Relaxed point defects in YCu3I6 (Pmn21)

Each is one defect in a periodic cell, named by the atoms that it adds and removes. Nearby atoms may have rearranged, and its site needn't be the most stable one. Unless it was free, the lattice is the bulk crystal's, which may come from another functional.

I in place of one Y atom (Cu18I37Y5, charge +1, atomic moments summing to 2.5 μB), loosely relaxed in r2SCAN+rVV10:
60
Lattice="0 7.4285 -6.9363 12.553 0 -6.9363 0 -7.4285 -13.8726" pbc="T T T"
Cu 10.578 0.701 -25.185
I 12.158 -2.483 -22.617
I 6.271 0.647 -22.619
I 10.328 0.595 -22.569
Cu 4.544 -0.966 -21.63
Cu 8.069 -0.877 -21.608
Cu 6.301 -2.966 -21.233
Y 12.549 1.759 -20.814
I 0.014 -0.638 -19.171
I 10.417 -4.372 -19.148
I 6.313 -4.327 -19.091
I 12.543 -0.776 -19.082
I 4.127 -0.643 -19.094
I 8.466 -0.602 -19.079
I 10.353 3.058 -19.142
Cu 1.98 0.683 -18.177
Cu 10.739 0.759 -18.106
Cu 12.484 -3.965 -17.857
Cu 12.518 2.832 -17.799
Y 6.31 -1.886 -17.356
I 8.479 -3.179 -15.683
I 6.289 0.709 -15.7
I 8.417 4.234 -15.706
I 4.125 -3.132 -15.641
I 10.375 0.477 -15.566
I 2.216 0.556 -15.581
I 12.462 4.111 -15.604
I 0.799 -5.018 -15.312
Cu 8.072 -0.85 -14.725
Cu 4.512 -0.807 -14.646
Cu 6.274 4.536 -14.359
Cu 6.321 -2.888 -14.328
Y 12.527 1.767 -13.815
I 6.24 -4.31 -12.213
I 8.379 -0.597 -12.179
I 2.149 3.082 -12.163
I 6.278 3.132 -12.226
I 8.439 6.764 -12.166
I 12.49 -0.737 -12.116
I 4.08 -0.543 -12.12
I 10.406 3.043 -12.076
I 2.189 -4.322 -11.927
Cu 12.482 4.398 -11.245
Cu 10.517 0.623 -11.103
Cu 1.776 0.766 -11.149
Y 6.223 -1.9 -10.47
Y 6.288 5.5 -10.416
I 6.267 0.667 -8.764
I 4.087 -3.199 -8.733
I 4.162 4.108 -8.725
I 8.444 4.228 -8.727
I 0.008 -3.115 -8.556
I 2.162 0.495 -8.609
I 10.232 0.498 -8.609
Cu 4.457 -0.857 -7.805
Cu 8.137 -0.832 -7.827
I 4.186 -0.588 -5.261
I 2.083 3.054 -5.081
Cu 1.987 0.575 -4.307
I 2.187 -0.132 -1.808

I in place of one Y atom (Cu18I37Y5, charge -3, atomic moments summing to 0.8 μB), loosely relaxed in r2SCAN+rVV10:
60
Lattice="0 7.4285 -6.9363 12.553 0 -6.9363 0 -7.4285 -13.8726" pbc="T T T"
I 6.552 0.738 -22.691
I 12.528 -4.039 -22.584
I 10.311 0.756 -22.325
Cu 4.645 -0.734 -21.76
Cu 8.245 -0.809 -21.553
Cu 6.346 -2.739 -21.327
I 6.256 -4.171 -19.19
I 4.152 -0.49 -19.206
Cu 11.61 -6.566 -19.094
I 12.532 -0.811 -19.116
I 10.365 3.117 -19.06
I 10.331 -4.437 -19.006
I 8.44 -0.549 -18.994
Cu 1.594 0.695 -18.846
Cu 10.76 0.756 -18.118
Cu 12.542 2.671 -17.798
I 0.01 -1.062 -17.653
Y 6.192 -1.794 -17.41
I 2.973 -6.507 -16.045
I 8.369 -3.136 -15.761
I 6.298 0.805 -15.767
I 8.379 4.251 -15.752
I 4.004 -2.968 -15.692
I 12.496 4.047 -15.689
I 12.541 -3.196 -15.554
I 10.379 0.435 -15.567
I 2.359 0.805 -15.41
Cu 7.981 -0.827 -14.776
Cu 4.496 -0.667 -14.665
Cu 6.207 -2.772 -14.396
Cu 6.275 4.651 -14.29
Y 0.035 1.795 -13.842
Y 12.511 1.775 -13.786
I 10.27 3.155 -12.353
I 6.266 -4.203 -12.278
I 8.337 -0.601 -12.255
I 8.467 6.81 -12.3
I 6.296 3.129 -12.219
I 4.068 -0.565 -12.107
I 2.202 3.107 -12.068
I 2.268 -4.302 -12.037
Cu 10.471 0.849 -11.255
Cu 12.502 3.829 -11.265
Cu 1.747 0.742 -11.16
Cu 0.024 -4.38 -10.938
Y 6.387 5.626 -10.526
Y 6.225 -1.836 -10.441
I 6.047 0.762 -8.87
I 4.124 -3.228 -8.792
I 9.841 0.705 -8.818
I 4.178 4.345 -8.815
I 8.538 4.327 -8.757
I 2.04 0.374 -8.619
Cu 7.904 -0.793 -7.903
Cu 4.508 -0.931 -7.797
I 0.427 7.255 -7.099
I 2.177 3.161 -5.448
I 4.22 -0.639 -5.313
I 0.038 -0.504 -4.885
Cu 0.869 1.633 -3.513

I in place of one Cu atom (Cu17I37Y6, charge -2), loosely relaxed in r2SCAN+rVV10:
60
Lattice="0 7.4285 -6.9363 12.553 0 -6.9363 0 -7.4285 -13.8726" pbc="T T T"
Cu 11.582 0.817 -24.926
I 6.301 0.818 -22.758
I 12.39 -3.325 -22.715
I 10.49 0.463 -22.597
I 8.286 -3.072 -22.486
Cu 4.454 -0.765 -21.942
Cu 8.049 -0.688 -21.647
Cu 6.092 -2.537 -20.986
I 4.587 -0.705 -19.366
I 10.374 3.218 -19.215
I 6.344 -4.364 -19.143
I 8.528 -0.474 -19.108
I 10.459 -4.402 -19.027
I 12.448 -0.653 -18.859
I 1.665 0.834 -18.223
Cu 10.653 0.959 -18.098
Cu 12.517 2.773 -17.849
Y 6.449 -1.934 -17.442
I 4.224 -3.12 -15.79
I 8.565 -3.168 -15.662
I 6.254 0.655 -15.745
I 12.545 4.128 -15.703
I 8.536 4.323 -15.671
I 10.291 0.532 -15.572
I 2.224 0.186 -14.934
Cu 8.012 -0.859 -14.682
Cu 4.622 -0.925 -14.469
Cu 6.351 -2.921 -14.357
Cu 6.402 4.685 -14.246
Y 0.041 1.726 -13.856
Y 12.517 1.758 -13.905
Y 0.113 -5.653 -13.757
I 11.671 6.375 -12.897
I 1.973 -3.388 -12.777
I 10.252 3.026 -12.368
I 6.228 -4.236 -12.182
I 12.506 -0.778 -12.184
I 2.18 3.132 -12.153
I 6.262 3.141 -12.207
I 8.119 6.959 -12.216
I 8.407 -0.595 -12.148
I 4.285 -0.41 -11.948
Cu 10.703 0.778 -11.256
Cu 1.813 0.821 -11.133
Cu 0.335 -4.371 -10.985
Cu 12.417 2.915 -11.045
Y 6.225 5.575 -10.454
Y 6.306 -1.859 -10.354
I 4.076 4.227 -8.775
I 0.164 -3.268 -8.689
I 4.19 -3.192 -8.666
I 6.211 0.74 -8.727
I 10.204 0.792 -8.748
I 2.171 0.449 -8.6
Cu 8.114 -0.745 -7.835
Cu 4.521 -0.855 -7.679
I 2.108 3.135 -5.306
I 3.984 -0.586 -5.175
Cu 1.699 0.832 -4.292
I 2.169 0.498 -1.772

I in place of one Cu atom (Cu17I37Y6, charge -1, atomic moments summing to 0.8 μB), loosely relaxed in r2SCAN+rVV10:
60
Lattice="0 7.4285 -6.9363 12.553 0 -6.9363 0 -7.4285 -13.8726" pbc="T T T"
Cu 11.498 0.875 -24.933
I 12.392 -3.266 -22.717
I 6.294 0.812 -22.749
I 10.488 0.485 -22.589
I 8.299 -3.077 -22.502
Cu 4.474 -0.769 -21.895
Cu 8.003 -0.713 -21.629
Cu 6.094 -2.569 -20.997
I 4.542 -0.701 -19.318
I 10.385 3.2 -19.206
I 10.429 -4.377 -19.069
I 6.352 -4.349 -19.138
I 8.527 -0.482 -19.108
I 12.468 -0.67 -18.891
I 1.544 0.945 -18.319
Cu 10.673 0.937 -18.087
Cu 12.525 2.805 -17.833
Y 6.453 -1.92 -17.426
I 4.231 -3.138 -15.784
I 8.566 -3.167 -15.662
I 6.268 0.659 -15.731
I 12.543 4.157 -15.684
I 8.527 4.308 -15.668
I 10.308 0.531 -15.567
I 2.228 0.206 -15.048
Cu 8.021 -0.86 -14.675
Cu 4.619 -0.924 -14.493
Cu 6.356 -2.928 -14.356
Cu 6.38 4.631 -14.257
Y 0.038 -5.623 -13.89
Y 12.522 1.763 -13.906
Y 0.057 1.734 -13.844
I 2.03 -3.478 -12.756
I 11.788 6.381 -12.798
I 10.256 3.022 -12.323
I 6.249 -4.242 -12.182
I 12.515 -0.782 -12.187
I 2.185 3.129 -12.15
I 6.263 3.142 -12.184
I 8.167 6.937 -12.192
I 8.416 -0.595 -12.141
I 4.257 -0.421 -11.973
Cu 10.702 0.757 -11.255
Cu 1.813 0.82 -11.127
Cu 0.264 -4.283 -11.016
Cu 12.439 2.877 -11.016
Y 6.227 5.571 -10.454
Y 6.303 -1.862 -10.363
I 4.082 4.241 -8.769
I 0.158 -3.254 -8.69
I 4.174 -3.187 -8.673
I 6.231 0.737 -8.737
I 10.238 0.718 -8.727
I 2.18 0.468 -8.601
Cu 8.065 -0.788 -7.797
Cu 4.534 -0.854 -7.687
I 2.118 3.128 -5.29
I 4.007 -0.585 -5.18
Cu 1.723 0.809 -4.3
I 2.168 0.497 -1.767

Y in place of one I atom (Cu18I35Y7, charge +2), loosely relaxed in r2SCAN+rVV10:
60
Lattice="0 7.4285 -6.9363 12.553 0 -6.9363 0 -7.4285 -13.8726" pbc="T T T"
I 12.485 -0.706 -26.267
I 10.47 0.567 -22.625
I 6.298 0.817 -22.606
Cu 4.537 -0.765 -21.648
Cu 7.944 -0.814 -21.562
Cu 6.27 -2.908 -21.409
Y 12.533 -5.595 -21.052
Y 12.504 1.698 -20.71
I 6.317 -4.176 -19.21
I 8.637 -0.583 -19.102
I 4.106 -0.478 -19.115
I 10.307 2.91 -19.121
I 10.83 -3.984 -19.014
Cu 10.811 -6.514 -18.233
Cu 11.46 0.474 -18.204
Cu 1.8 0.618 -18.211
Cu 12.51 3.064 -17.918
Y 6.341 -1.788 -17.449
I 0.044 -3.142 -15.768
I 4.092 -3.098 -15.827
I 8.438 -3.141 -15.716
I 10.399 0.429 -15.748
I 12.544 4.239 -15.681
I 8.431 4.446 -15.726
I 2.06 0.562 -15.646
I 6.21 0.72 -15.629
I 12.489 -3.156 -15.446
Cu 4.454 -0.872 -14.683
Cu 8.015 -0.847 -14.713
Cu 6.23 -2.911 -14.444
Cu 6.292 4.595 -14.361
Y 12.456 1.789 -13.95
I 2.181 3.1 -12.252
I 10.337 3.161 -12.288
I 2.21 -4.368 -12.192
I 6.232 -4.163 -12.231
I 3.637 -0.751 -12.184
I 12.479 -0.727 -12.186
I 8.353 -0.474 -12.186
I 6.297 3.266 -12.212
Cu 1.255 0.836 -11.351
Cu 10.707 0.864 -11.26
Y 0.857 -1.896 -10.997
Y 6.238 -1.784 -10.473
Y 6.296 5.716 -10.482
Cu 0.152 -5.179 -10.218
I 6.128 0.802 -8.865
I 4.087 -3.158 -8.774
I 1.993 0.26 -8.84
I 4.086 4.395 -8.837
I 8.475 4.404 -8.831
I 10.252 0.691 -8.717
Cu 7.911 -0.687 -7.758
Cu 4.559 -0.862 -7.742
I 2.167 3.088 -5.445
I 4.071 -0.497 -5.26
I 8.437 -0.281 -5.258
Cu 1.742 0.833 -4.339
Cu 0.005 2.952 -4.08
I 2.2 0.597 -1.798

Y in place of one I atom (Cu18I35Y7, charge +4), relaxed in r2SCAN+rVV10:
60
Lattice="0 7.4285 -6.9363 12.553 0 -6.9363 0 -7.4285 -13.8726" pbc="T T T"
I 10.648 1.102 -22.908
I 12.429 -3.079 -22.733
I 6.334 0.848 -22.591
I 8.384 -2.994 -22.514
Cu 4.643 -0.716 -21.514
Cu 7.499 -0.947 -21.259
Y 12.434 -5.54 -21.069
I 10.348 -4.231 -19.29
I 0.011 -0.709 -19.318
I 10.282 2.878 -19.14
I 6.178 -4.271 -19.021
I 4.111 -0.432 -19.016
I 8.484 -0.606 -18.928
Cu 10.523 -6.745 -18.715
Cu 10.903 0.586 -18.167
Cu 1.836 0.541 -18.071
Cu 12.467 2.913 -17.883
Cu 12.289 -5.318 -17.773
Y 6.203 -1.841 -17.295
I 11.446 -0.627 -15.885
I 12.368 4.063 -15.651
I 2.257 -6.682 -15.551
I 3.879 -3.026 -15.649
I 6.273 0.801 -15.596
I 8.368 4.21 -15.633
I 8.306 -3.131 -15.529
I 2.271 0.753 -15.548
Cu 4.534 -0.796 -14.655
Cu 6.029 -3.316 -14.373
Cu 7.346 -1.089 -14.361
Y 12.515 1.704 -13.852
Y 0.014 1.852 -13.904
Cu 6.539 4.728 -13.937
I 0.126 -0.813 -12.609
I 10.288 2.999 -12.312
I 2.081 3.31 -12.276
I 8.339 6.824 -12.166
I 8.487 -0.643 -12.135
I 6.058 -4.287 -12.041
I 3.973 -0.588 -12.043
I 6.106 3.16 -12.046
I 1.892 -4.255 -11.836
Cu 1.732 0.992 -11.333
Cu 10.84 0.802 -11.201
Cu 12.491 2.974 -10.993
Y 6.381 -1.823 -10.411
Y 6.189 5.634 -10.319
Y 1.735 -1.676 -10.103
I 6.359 0.789 -8.792
I 2.449 0.933 -8.804
I 10.353 0.417 -8.717
I 3.946 4.478 -8.665
I 4.021 -3.023 -8.582
Cu 8.076 -0.822 -7.772
Cu 4.847 -0.791 -7.551
Cu 6.14 4.278 -7.404
I 2.11 3.12 -5.38
I 0.064 -0.78 -5.155
I 4.084 -0.458 -5.162
Cu 1.739 0.907 -4.19

Y in place of one I atom (Cu18I35Y7, charge -2), loosely relaxed in r2SCAN+rVV10:
60
Lattice="0 7.4285 -6.9363 12.553 0 -6.9363 0 -7.4285 -13.8726" pbc="T T T"
Cu 11.987 0.625 -24.708
I 12.492 -3.371 -22.707
I 10.507 0.486 -22.58
I 6.242 0.82 -22.639
Cu 8.111 -0.721 -21.774
Cu 4.418 -0.67 -21.584
Cu 6.229 -2.676 -21.341
I 10.32 3.202 -19.358
I 6.198 -4.094 -19.214
I 8.156 -0.365 -19.207
I 10.602 -3.626 -19.104
I 3.906 -0.317 -19.038
Cu 10.633 0.527 -18.836
Cu 1.754 0.922 -18.085
Y 12.533 -1.267 -17.845
Cu 12.39 1.712 -17.694
Y 6.172 -1.74 -17.419
I 12.525 3.69 -15.974
I 8.32 -3.166 -15.796
I 4.046 -3.084 -15.758
I 10.461 0.132 -15.661
I 6.344 0.757 -15.684
I 8.538 4.422 -15.718
I 2.187 -6.723 -15.541
I 2.183 0.378 -15.464
Cu 8.032 -0.898 -14.65
Cu 4.486 -0.771 -14.686
Cu 6.198 -2.784 -14.384
Cu 6.379 4.671 -14.337
Y 12.54 1.564 -13.918
Y 0.043 -5.59 -13.573
Y 0.054 1.605 -13.599
I 12.231 6.342 -12.752
I 1.906 -3.091 -12.427
I 10.33 2.973 -12.401
I 2.267 3.3 -12.388
I 6.143 -4.122 -12.225
I 6.363 3.292 -12.2
I 8.459 -0.537 -12.131
I 4.345 -0.244 -12.144
I 8.347 7.081 -12.141
I 12.549 -0.841 -11.999
Cu 1.866 0.759 -11.558
Cu 10.769 0.79 -11.126
Cu 12.492 2.854 -11.032
Cu 0.331 -4.608 -10.927
Y 6.285 5.71 -10.479
Y 6.289 -1.77 -10.421
I 4.217 -3.207 -8.762
I 8.41 4.346 -8.773
I 4.036 4.448 -8.778
I 0.095 -3.314 -8.653
I 2.127 0.17 -8.683
I 6.173 0.759 -8.708
I 10.248 0.774 -8.601
Cu 4.484 -0.907 -7.683
Cu 8.055 -0.708 -7.731
I 2.123 3.06 -5.43
I 4.08 -0.454 -5.175
Cu 1.734 0.836 -4.216

Y in place of one I atom (Cu18I35Y7, charge +1, atomic moments summing to 0.6 μB), loosely relaxed in r2SCAN+rVV10:
60
Lattice="0 7.4285 -6.9363 12.553 0 -6.9363 0 -7.4285 -13.8726" pbc="T T T"
I 12.455 -0.707 -26.224
I 12.533 -3.175 -22.693
I 6.235 0.818 -22.657
I 10.466 0.552 -22.573
Cu 4.505 -0.777 -21.654
Cu 7.83 -0.829 -21.585
Cu 6.223 -2.925 -21.376
Y 12.487 -5.591 -20.982
I 6.244 -4.225 -19.195
I 10.672 -4.057 -19.065
I 8.394 -0.556 -19.123
I 4.04 -0.492 -19.122
I 10.362 2.868 -19.109
Cu 10.778 -6.518 -18.177
Cu 11.715 0.537 -18.185
Cu 1.751 0.666 -18.184
Y 6.274 -1.813 -17.459
I 4.048 -3.111 -15.776
I 10.474 0.387 -15.79
I 8.41 -3.162 -15.743
I 6.243 0.714 -15.661
I 12.549 4.217 -15.687
I 8.443 4.398 -15.733
I 2.103 0.515 -15.637
I 12.495 -3.193 -15.496
Cu 8.021 -0.87 -14.737
Cu 4.456 -0.841 -14.708
Cu 6.217 -2.91 -14.448
Cu 6.291 4.613 -14.365
Y 12.47 1.77 -13.973
Y 0.025 1.646 -13.727
I 10.332 3.14 -12.311
I 2.237 3.263 -12.319
I 2.144 -4.314 -12.18
I 6.255 -4.171 -12.239
I 3.76 -0.669 -12.163
I 12.481 -0.739 -12.193
I 8.376 -0.479 -12.212
I 6.318 3.259 -12.222
I 8.427 7.091 -12.183
Cu 1.553 0.949 -11.329
Cu 10.719 0.858 -11.262
Y 0.831 -1.7 -10.986
Cu 12.531 2.912 -10.998
Cu 0.048 2.971 -10.96
Y 6.27 -1.792 -10.478
Y 6.28 5.686 -10.473
Cu 0.09 -4.997 -10.432
I 4.117 -3.15 -8.79
I 6.192 0.779 -8.848
I 4.057 4.372 -8.836
I 8.439 4.379 -8.795
I 2.123 0.315 -8.736
I 10.266 0.656 -8.724
Cu 7.96 -0.733 -7.753
Cu 4.532 -0.84 -7.75
I 2.143 3.096 -5.415
I 4.096 -0.483 -5.244
Cu 1.736 0.826 -4.331
I 2.136 0.582 -1.784

Y in place of one I atom (Cu18I35Y7, charge +3, atomic moments summing to 0.7 μB), relaxed in r2SCAN+rVV10:
60
Lattice="0 7.4285 -6.9363 12.553 0 -6.9363 0 -7.4285 -13.8726" pbc="T T T"
Cu 10.586 0.596 -25.48
I 12.403 -3.253 -22.756
I 10.824 1.316 -22.806
I 6.344 0.843 -22.604
I 8.408 -2.978 -22.489
Cu 4.651 -0.728 -21.519
Cu 7.449 -0.956 -21.227
Y 12.437 -5.652 -21.001
I 12.205 -1.193 -19.79
I 10.23 -4.4 -19.336
I 0.036 -0.788 -19.256
I 10.476 2.854 -19.078
I 6.168 -4.28 -19.018
I 4.096 -0.425 -19.026
I 8.396 -0.523 -18.913
Cu 11.165 0.565 -18.162
Cu 1.803 0.638 -18.111
Cu 12.272 -5.185 -17.808
Y 6.199 -1.834 -17.309
I 11.35 -0.536 -15.849
I 3.866 -3.046 -15.665
I 12.395 4.059 -15.67
I 2.329 0.678 -15.578
I 6.294 0.813 -15.615
I 8.27 4.219 -15.623
I 2.261 -6.741 -15.54
I 8.303 -3.131 -15.525
Cu 4.544 -0.797 -14.72
Cu 6.014 -3.274 -14.383
Cu 7.344 -1.08 -14.369
Cu 6.274 4.752 -14.1
Y 12.542 1.727 -13.852
Y 0.256 1.599 -13.639
I 10.26 2.978 -12.334
I 2.165 3.534 -12.334
I 6.026 -4.237 -12.053
I 8.452 -0.667 -12.119
I 3.942 -0.474 -12.115
I 6.129 3.205 -12.112
I 8.398 6.769 -12.128
I 1.861 -4.207 -11.871
Cu 10.772 0.771 -11.208
Cu 2.183 1.297 -11.162
Cu 12.463 2.848 -11.021
Cu 0.146 2.64 -10.822
Y 6.294 -1.789 -10.394
Y 1.438 -1.314 -10.414
Y 6.218 5.627 -10.319
I 6.385 0.812 -8.781
I 3.874 -2.893 -8.728
I 10.375 0.336 -8.709
I 3.966 4.456 -8.675
I 2.542 0.885 -8.581
Cu 8.035 -0.835 -7.729
Cu 4.692 -0.694 -7.616
Cu 6.15 4.253 -7.41
I 2.117 3.127 -5.322
I 0.049 -0.763 -5.156
I 4.145 -0.416 -5.139
Cu 1.789 0.86 -4.194

Y in place of one I atom (Cu18I35Y7, charge -1, atomic moments summing to 0.6 μB), loosely relaxed in r2SCAN+rVV10:
60
Lattice="0 7.4285 -6.9363 12.553 0 -6.9363 0 -7.4285 -13.8726" pbc="T T T"
Cu 12.064 0.614 -24.672
I 12.491 -3.38 -22.672
I 10.482 0.464 -22.617
I 6.236 0.81 -22.615
Cu 8.072 -0.748 -21.739
Cu 4.402 -0.691 -21.605
Cu 6.213 -2.733 -21.386
I 10.384 3.195 -19.321
I 6.215 -4.083 -19.222
I 8.316 -0.386 -19.181
I 3.941 -0.326 -19.05
I 10.616 -3.633 -19.042
Cu 10.692 0.67 -18.577
Cu 1.815 0.946 -18.104
Cu 12.548 2.012 -17.87
Y 12.499 -1.337 -17.78
Y 6.205 -1.738 -17.422
I 12.5 3.784 -15.907
I 8.343 -3.176 -15.79
I 4.069 -3.089 -15.765
I 10.446 0.179 -15.733
I 6.347 0.764 -15.696
I 8.522 4.416 -15.718
I 2.168 -6.747 -15.539
I 2.2 0.36 -15.468
Cu 8.009 -0.906 -14.668
Cu 4.522 -0.791 -14.688
Cu 6.214 -2.827 -14.386
Cu 6.375 4.666 -14.335
Y 12.518 1.621 -13.919
Y 0.009 1.564 -13.751
Y 0.052 -5.614 -13.565
I 12.216 6.348 -12.71
I 1.893 -3.066 -12.408
I 10.307 2.969 -12.39
I 2.13 3.199 -12.288
I 6.136 -4.148 -12.218
I 8.455 -0.562 -12.155
I 4.334 -0.244 -12.16
I 6.314 3.267 -12.211
I 8.325 7.083 -12.152
I 12.522 -0.811 -12.062
Cu 1.854 0.651 -11.569
Cu 10.763 0.799 -11.108
Cu 12.474 2.894 -11.028
Cu 0.363 -4.606 -10.906
Y 6.26 5.708 -10.499
Y 6.285 -1.783 -10.419
I 2.069 0.199 -8.783
I 8.406 4.348 -8.79
I 4.016 4.432 -8.793
I 4.191 -3.197 -8.746
I 6.172 0.77 -8.737
I 0.117 -3.327 -8.591
I 10.27 0.742 -8.582
Cu 4.504 -0.885 -7.715
Cu 8.048 -0.706 -7.744
I 2.111 3.056 -5.422
I 4.021 -0.489 -5.216
Cu 1.701 0.84 -4.209

Y in place of one I atom (Cu18I35Y7, charge -3, atomic moments summing to 0.6 μB), loosely relaxed in r2SCAN+rVV10:
60
Lattice="0 7.4285 -6.9363 12.553 0 -6.9363 0 -7.4285 -13.8726" pbc="T T T"
Cu 12.007 0.629 -24.679
I 12.483 -3.401 -22.72
I 10.499 0.486 -22.57
I 6.233 0.825 -22.641
Cu 8.104 -0.724 -21.772
Cu 4.417 -0.665 -21.569
Cu 6.232 -2.637 -21.312
I 10.319 3.193 -19.308
I 6.195 -4.082 -19.204
I 8.139 -0.391 -19.207
I 10.575 -3.684 -19.118
I 3.903 -0.317 -19.025
Cu 10.637 0.495 -18.822
Cu 1.772 0.944 -18.067
Y 12.543 -1.242 -17.834
Cu 12.364 1.721 -17.618
Y 6.183 -1.73 -17.346
I 8.354 -3.174 -15.785
I 4.027 -3.11 -15.76
I 8.552 4.405 -15.753
I 10.42 0.156 -15.679
I 6.345 0.817 -15.691
I 2.161 -6.761 -15.545
I 2.191 0.364 -15.454
Cu 7.991 -0.894 -14.662
Cu 4.522 -0.783 -14.695
Cu 6.2 -2.733 -14.377
Cu 6.371 4.686 -14.391
Y 12.536 1.573 -13.97
Y 0.056 -5.589 -13.537
Y 0.055 1.57 -13.543
I 12.211 6.349 -12.725
I 1.908 -3.13 -12.438
I 10.324 2.973 -12.424
I 2.281 3.291 -12.369
I 6.147 -4.138 -12.243
I 4.346 -0.262 -12.159
I 6.352 3.308 -12.238
I 8.341 7.08 -12.164
I 8.47 -0.524 -12.146
Cu 1.845 0.758 -11.524
Cu 10.765 0.781 -11.151
Cu 12.487 2.819 -11.051
Cu 0.331 -4.603 -10.887
Y 6.285 5.713 -10.483
Y 6.285 -1.766 -10.445
I 0.001 3.774 -9.015
I 4.182 -3.197 -8.792
I 8.402 4.341 -8.784
I 4.048 4.448 -8.775
I 2.163 0.192 -8.682
I 6.199 0.783 -8.729
I 0.075 -3.306 -8.628
I 10.278 0.741 -8.612
Cu 8.055 -0.727 -7.759
Cu 4.519 -0.9 -7.712
I 2.13 3.058 -5.437
I 4.09 -0.455 -5.193
I -0.001 -0.84 -5.106
Cu 1.727 0.834 -4.225

Y in place of one Cu atom (Cu17I36Y7, charge +2), loosely relaxed in r2SCAN+rVV10:
60
Lattice="0 7.4285 -6.9363 12.553 0 -6.9363 0 -7.4285 -13.8726" pbc="T T T"
I 10.46 0.736 -22.651
I 6.297 0.793 -22.713
Cu 4.697 -0.879 -21.671
Cu 7.507 -1.003 -21.414
Y 12.552 1.904 -20.605
I 10.457 -4.303 -19.286
I 4.231 -0.668 -19.16
I 0.001 -0.462 -19.153
I 6.303 -4.309 -19.081
I 8.475 -0.543 -19.101
I 10.342 3.141 -19.052
Cu 10.304 -6.737 -18.353
Cu 2.254 0.674 -18.342
Cu 10.855 0.847 -18.071
Cu 12.545 3.044 -17.741
Y 6.386 -1.845 -17.342
I 0.004 -2.987 -15.781
I 6.305 0.806 -15.754
I 8.558 -3.1 -15.663
I 4.141 -3.021 -15.668
I 2.108 0.738 -15.704
I 8.437 4.315 -15.711
I 10.368 0.549 -15.584
I 12.54 4.338 -15.572
Cu 7.959 -0.818 -14.656
Cu 5.039 -0.947 -14.464
Y 0.004 -5.54 -14.356
Cu 6.369 -3.164 -14.396
Cu 6.255 4.472 -14.394
Y 12.544 1.856 -13.894
I 2.119 -4.322 -12.355
I 6.27 -4.303 -12.154
I 0.005 -0.73 -12.217
I 12.538 -0.685 -12.168
I 4.081 -0.513 -12.153
I 8.437 -0.509 -12.158
I 6.256 3.171 -12.213
I 10.346 3.186 -12.227
I 8.315 6.792 -12.228
I 2.195 3.163 -12.108
Cu 10.745 0.877 -11.256
Cu 1.698 0.86 -11.134
Cu 12.542 2.975 -10.943
Y 6.259 -1.806 -10.469
Y 0.012 -5.153 -10.402
Y 6.183 5.559 -10.445
I 4.077 -3.101 -8.772
I 6.227 0.783 -8.797
I 8.44 4.391 -8.774
I 10.292 0.554 -8.732
I 4.019 4.286 -8.737
I 2.155 0.546 -8.639
I 0.022 -2.976 -8.485
Cu 7.921 -0.826 -7.827
Cu 4.528 -0.81 -7.746
Cu 6.23 4.161 -7.506
I 2.191 3.172 -5.282
I 4.078 -0.532 -5.223
Cu 1.788 0.86 -4.312
I 2.265 0.536 -1.788

Y in place of one Cu atom (Cu17I36Y7, charge +1, atomic moments summing to 0.7 μB), loosely relaxed in r2SCAN+rVV10:
60
Lattice="0 7.4285 -6.9363 12.553 0 -6.9363 0 -7.4285 -13.8726" pbc="T T T"
I 12.55 -3.04 -22.672
I 6.259 0.783 -22.718
I 10.399 0.669 -22.625
Cu 4.614 -0.86 -21.694
Cu 7.494 -0.986 -21.424
I 10.365 -4.307 -19.209
I 4.218 -0.666 -19.163
I 6.263 -4.309 -19.088
I -0.001 -0.527 -19.103
I 8.465 -0.548 -19.118
I 10.351 3.162 -19.109
Cu 10.303 -6.76 -18.32
Cu 2.249 0.664 -18.321
Cu 10.889 0.885 -18.112
Y 6.375 -1.852 -17.352
I 6.326 0.782 -15.758
I 8.553 -3.106 -15.678
I 2.179 0.684 -15.685
I 8.461 4.319 -15.722
I 4.147 -3.033 -15.648
I 10.371 0.572 -15.62
I 12.531 4.307 -15.604
Cu 7.99 -0.825 -14.66
Cu 5.03 -0.942 -14.472
Cu 6.382 -3.153 -14.392
Cu 6.279 4.51 -14.408
Y 0.004 -5.495 -14.083
Y 12.54 1.848 -13.905
Y 0.007 1.94 -13.838
I 2.204 -4.309 -12.277
I 0.009 -0.704 -12.267
I 6.299 -4.305 -12.161
I 12.534 -0.693 -12.174
I 4.109 -0.507 -12.155
I 8.451 -0.511 -12.16
I 2.204 3.166 -12.166
I 6.261 3.183 -12.235
I 10.344 3.164 -12.226
I 8.323 6.793 -12.236
Cu 1.674 0.885 -11.165
Cu 10.768 0.869 -11.219
Cu 0 3.042 -10.868
Cu 12.529 2.97 -10.922
Y 6.273 -1.812 -10.475
Y 6.179 5.559 -10.456
Y 0.007 -5.252 -10.362
I 4.094 -3.095 -8.774
I 6.254 0.773 -8.782
I 4.006 4.288 -8.768
I 2.176 0.58 -8.671
I 10.349 0.579 -8.692
I 8.408 4.379 -8.746
I 0.033 -2.896 -8.557
Cu 8.007 -0.802 -7.851
Cu 4.52 -0.798 -7.755
Cu 6.187 4.188 -7.496
I 2.174 3.161 -5.272
I 4.066 -0.53 -5.231
Cu 1.752 0.858 -4.274
I 2.196 0.557 -1.75
